Relaxed surfaces of Ag2ZnSiO4 (Pc)

Miller indices refer to the conventional cell with roughly a = 5.4 Å, b = 5.5 Å, c = 8.8 Å, beta = 127.6°. A slab's termination, or an adsorbate's site, needn't be the most stable one. Unless it was free, the lattice is the bulk crystal's, which may come from another functional.

A (010) slab with H added as an adsorbate (Ag8HO16Si4Zn4), relaxed in r2SCAN with the first 20 atoms held:
33
Lattice="5.4667 0 0 -0.1249 6.9603 0 0 0 23.6366" pbc="T T F"
O 2.238 6.533 5.948
O 1.929 3.838 6.219
Ag 0.046 6.958 6.335
Ag 2.6 1.691 6.436
Zn 0.105 3.65 6.62
O 4.305 5.012 6.604
Si 2.682 5.207 6.747
O 4.994 1.991 7.345
O 2.27 5.346 8.348
Si 5.428 1.691 8.908
O 1.561 1.428 9.025
Ag -0.075 5.23 9.083
O 4.62 0.37 9.425
Ag 2.715 3.363 9.429
Zn 2.591 6.907 9.447
O 5.032 3.024 9.784
O 2.237 6.504 11.353
Zn 5.387 3.426 11.689
O 1.824 3.851 11.711
Ag -0.081 6.843 11.708
Ag 2.775 1.72 12.137
O 4.219 4.888 12.17
Si 2.616 5.175 12.218
O 5.185 1.962 13.011
O 2.178 5.473 13.794
Ag 5.298 5.326 14.303
Zn 2.701 0.251 14.484
Ag 2.501 3.349 14.532
Si 5.365 1.646 14.593
O 4.489 0.379 15.087
O 1.42 1.468 15.137
O 4.811 3.058 15.376
H 4.901 3.013 16.334

A (010) slab with H added as an adsorbate (Ag8HO16Si4Zn4), relaxed in r2SCAN with the first 20 atoms held:
33
Lattice="5.4667 0 0 -0.1249 6.9603 0 0 0 23.6366" pbc="T T F"
O 2.238 6.533 5.948
O 1.929 3.838 6.219
Ag 0.046 6.958 6.335
Ag 2.6 1.691 6.436
Zn 0.105 3.65 6.62
O 4.305 5.012 6.604
Si 2.682 5.207 6.747
O 4.994 1.991 7.345
O 2.27 5.346 8.348
Si 5.428 1.691 8.908
O 1.561 1.428 9.025
Ag -0.075 5.23 9.083
O 4.62 0.37 9.425
Ag 2.715 3.363 9.429
Zn 2.591 6.907 9.447
O 5.032 3.024 9.784
O 2.237 6.504 11.353
Zn 5.387 3.426 11.689
O 1.824 3.851 11.711
Ag -0.081 6.843 11.708
Si 2.66 5.156 12.14
Ag 2.846 1.757 12.155
O 4.241 4.9 12.268
O 5.341 1.886 12.92
H 1.135 5.453 13.802
O 2.117 5.492 13.767
Zn 2.74 0.398 14.437
Si 5.376 1.714 14.564
Ag 2.643 3.233 14.69
O 4.539 0.319 14.927
Ag 4.825 5.156 15.111
O 1.393 1.417 15.167
O 4.807 3.047 15.29
